Relaxed surfaces of Ti2AlMn3 (P63/mmc)

Miller indices refer to the conventional cell with roughly a = 4.8 Å, c = 7.8 Å. A slab's termination, or an adsorbate's site, needn't be the most stable one. Unless it was free, the lattice is the bulk crystal's, which may come from another functional.

A (10-13) slab (20 Al, 60 Mn and 40 Ti atoms), relaxed in PBEsol:
120
Lattice="4.7296 0 0 0 29.2597 0 0 0 25.8146" pbc="T T F"
Al 0 29.218 7.284
Mn 2.365 3.08 7.771
Mn 0 17.672 7.8
Al 2.365 5.505 8.254
Ti 0 7.022 8.262
Al 0 20.105 8.293
Ti 2.365 21.622 8.289
Mn 1.129 9.378 8.413
Mn 3.601 9.378 8.413
Mn 1.234 23.967 8.439
Mn 3.496 23.967 8.439
Ti 0 26.745 8.515
Ti 2.365 12.196 8.557
Ti 0 14.003 8.634
Ti 2.365 28.587 8.638
Mn 1.166 1.628 8.732
Mn 3.564 1.628 8.732
Ti 0 4.065 8.814
Mn 1.187 16.247 8.78
Mn 3.543 16.247 8.78
Ti 2.365 18.649 8.841
Mn 2.365 7.844 9.254
Mn 0 22.439 9.293
Al 0 11.287 9.391
Al 2.365 25.862 9.436
Mn 2.365 14.511 9.758
Mn 0 29.129 9.849
Ti 2.365 3.594 10.392
Ti 0 18.203 10.436
Mn 1.136 6.027 10.451
Mn 3.594 6.027 10.451
Mn 1.234 20.625 10.486
Mn 3.496 20.625 10.486
Ti 0 8.662 10.575
Ti 2.365 23.254 10.612
Ti 2.365 10.358 10.666
Ti 0 24.959 10.7
Al 0 2.159 10.788
Mn 1.217 12.882 10.833
Mn 3.512 12.882 10.833
Al 2.365 16.756 10.819
Mn 1.15 27.487 10.841
Mn 3.58 27.487 10.841
Ti 2.365 0.756 11.072
Ti 0 15.38 11.073
Mn 0 4.458 11.58
Mn 2.365 19.055 11.622
Al 2.365 7.738 11.715
Al 0 22.334 11.756
Mn 0 11.104 11.926
Mn 2.365 25.702 11.966
Ti 0 0.15 12.675
Ti 2.365 14.772 12.703
Mn 1.246 2.643 12.806
Mn 3.484 2.643 12.806
Ti 2.365 5.182 12.818
Mn 1.113 17.255 12.834
Mn 3.617 17.255 12.834
Al 0 13.344 12.907
Ti 0 19.788 12.862
Al 2.365 27.974 12.907
Ti 0 6.9 12.952
Mn 1.113 9.433 12.981
Mn 3.617 9.433 12.981
Ti 2.365 21.506 12.996
Mn 1.246 24.045 13.009
Mn 3.484 24.045 13.009
Ti 2.365 11.916 13.112
Ti 0 26.538 13.14
Mn 2.365 0.986 13.849
Mn 0 15.584 13.888
Al 0 4.354 14.059
Al 2.365 18.951 14.1
Mn 2.365 7.633 14.192
Mn 0 22.23 14.235
Ti 0 11.308 14.742
Ti 2.365 25.932 14.742
Al 2.365 9.933 14.995
Mn 1.217 13.806 14.981
Mn 3.512 13.806 14.981
Al 0 24.529 15.027
Mn 1.15 28.46 14.974
Mn 3.58 28.46 14.974
Ti 0 1.729 15.115
Ti 2.365 16.33 15.148
Ti 2.365 3.434 15.203
Ti 0 18.026 15.24
Mn 1.234 6.063 15.329
Mn 3.496 6.063 15.329
Ti 0 8.485 15.379
Mn 1.136 20.661 15.364
Mn 3.594 20.661 15.364
Ti 2.365 23.094 15.423
Mn 0 26.819 15.965
Mn 2.365 12.177 16.057
Al 2.365 0.826 16.379
Al 0 15.402 16.423
Mn 0 4.249 16.522
Mn 2.365 18.844 16.56
Ti 2.365 8.039 16.974
Mn 1.187 10.442 17.035
Mn 3.543 10.442 17.035
Ti 0 22.623 17.001
Mn 1.166 25.06 17.083
Mn 3.564 25.06 17.083
Ti 0 12.686 17.18
Ti 2.365 27.361 17.177
Ti 2.365 14.492 17.258
Ti 0 29.203 17.3
Mn 1.234 2.721 17.376
Mn 3.496 2.721 17.376
Mn 1.129 17.31 17.402
Mn 3.601 17.31 17.402
Ti 2.365 5.066 17.526
Al 0 6.583 17.521
Ti 0 19.666 17.553
Al 2.365 21.183 17.561
Mn 0 9.016 18.014
Mn 2.365 23.608 18.043
Al 0 26.73 18.531

A (20-21) slab (24 Al, 72 Mn and 48 Ti atoms), relaxed in PBEsol:
144
Lattice="4.7296 0 0 0 32.7985 0 0 0 26.5985" pbc="T T F"
Al 0 3.573 7.301
Ti 0 16.2 7.913
Ti 2.365 32.724 7.918
Al 0 7.628 8.04
Al 2.365 23.996 8.038
Ti 2.365 12.468 8.249
Ti 0 28.853 8.22
Mn 1.356 9.793 8.343
Mn 3.374 9.793 8.343
Mn 1.007 26.157 8.31
Mn 3.722 26.157 8.31
Mn 0 1.349 8.374
Mn 2.365 17.752 8.423
Mn 0 14.029 8.505
Mn 2.365 30.378 8.526
Ti 2.365 2.885 8.6
Mn 1.07 5.418 8.63
Mn 3.659 5.418 8.63
Ti 0 19.23 8.618
Mn 1.275 21.787 8.641
Mn 3.455 21.787 8.641
Ti 0 31.553 9.023
Ti 2.365 15.144 9.061
Al 2.365 27.987 9.241
Al 0 11.625 9.265
Ti 2.365 7.813 9.63
Ti 0 24.179 9.599
Mn 1.162 1.046 10.13
Mn 3.567 1.046 10.13
Ti 0 3.607 10.136
Mn 0 9.235 10.119
Mn 1.197 17.437 10.13
Mn 3.533 17.437 10.13
Ti 2.365 19.98 10.093
Mn 2.365 25.614 10.095
Mn 2.365 5.067 10.318
Mn 0 21.443 10.31
Ti 2.365 10.7 10.542
Al 0 15.351 10.494
Ti 0 27.08 10.509
Al 2.365 31.756 10.464
Mn 1.239 13.262 10.61
Mn 3.49 13.262 10.61
Mn 1.122 29.652 10.572
Mn 3.608 29.652 10.572
Ti 2.365 22.892 10.732
Ti 0 6.518 10.775
Al 2.365 2.806 11.333
Al 0 19.197 11.328
Ti 2.365 15.559 11.898
Ti 0 31.953 11.872
Mn 1.247 25.172 12.029
Mn 3.482 25.172 12.029
Mn 1.116 8.79 12.063
Mn 3.613 8.79 12.063
Ti 0 11.371 12.118
Ti 2.365 27.756 12.084
Al 2.365 6.684 12.197
Al 0 23.068 12.177
Mn 2.365 0.539 12.293
Mn 0 16.942 12.304
Mn 1.24 20.964 12.445
Mn 3.49 20.964 12.445
Ti 0 1.952 12.504
Mn 1.131 4.577 12.462
Mn 3.599 4.577 12.462
Mn 2.365 12.807 12.491
Ti 2.365 18.355 12.503
Mn 0 29.192 12.467
Ti 2.365 30.54 12.919
Ti 0 14.155 12.953
Al 2.365 10.518 13.316
Al 0 26.899 13.282
Ti 2.365 23.262 13.645
Ti 0 6.877 13.679
Mn 1.234 0.042 14.136
Mn 3.495 0.042 14.136
Ti 2.365 2.667 14.095
Mn 2.365 8.225 14.132
Ti 0 19.062 14.096
Mn 0 24.61 14.108
Mn 1.125 16.454 14.153
Mn 3.605 16.454 14.153
Mn 0 4.08 14.306
Mn 2.365 20.475 14.295
Al 2.365 14.35 14.421
Al 0 30.733 14.401
Ti 0 9.661 14.514
Ti 2.365 26.046 14.481
Mn 1.248 28.627 14.535
Mn 3.481 28.627 14.535
Mn 1.118 12.246 14.57
Mn 3.612 12.246 14.57
Ti 2.365 5.464 14.726
Ti 0 21.858 14.7
Al 0 1.813 15.266
Al 2.365 18.22 15.271
Ti 2.365 30.899 15.824
Ti 0 14.525 15.867
Mn 1.243 7.766 16.027
Mn 3.487 7.766 16.027
Mn 1.125 24.156 15.989
Mn 3.604 24.156 15.989
Al 0 5.662 16.135
Ti 2.365 10.338 16.089
Al 2.365 22.067 16.105
Ti 0 26.717 16.056
Mn 2.365 15.974 16.288
Mn 0 32.35 16.281
Ti 2.365 1.012 16.462
Mn 1.202 3.573 16.468
Mn 3.527 3.573 16.468
Mn 0 11.804 16.503
Ti 0 17.437 16.506
Mn 1.168 19.981 16.468
Mn 3.562 19.981 16.468
Mn 2.365 28.183 16.479
Ti 2.365 13.238 17
Ti 0 29.605 16.968
Al 2.365 25.793 17.333
Al 0 9.43 17.358
Ti 0 22.274 17.537
Ti 2.365 5.864 17.576
Ti 0 1.734 17.999
Mn 1.09 15.631 17.957
Mn 3.64 15.631 17.957
Ti 2.365 18.188 17.98
Mn 1.295 31.999 17.968
Mn 3.435 31.999 17.968
Mn 0 7.04 18.072
Mn 2.365 23.388 18.094
Mn 2.365 3.27 18.225
Mn 0 19.666 18.175
Mn 1.357 11.261 18.288
Mn 3.372 11.261 18.288
Ti 0 24.95 18.349
Mn 1.009 27.624 18.255
Mn 3.721 27.624 18.255
Ti 2.365 8.565 18.378
Al 0 13.422 18.561
Al 2.365 29.79 18.558
Ti 0 4.693 18.68
Ti 2.365 21.217 18.685
Al 2.365 1.046 19.298
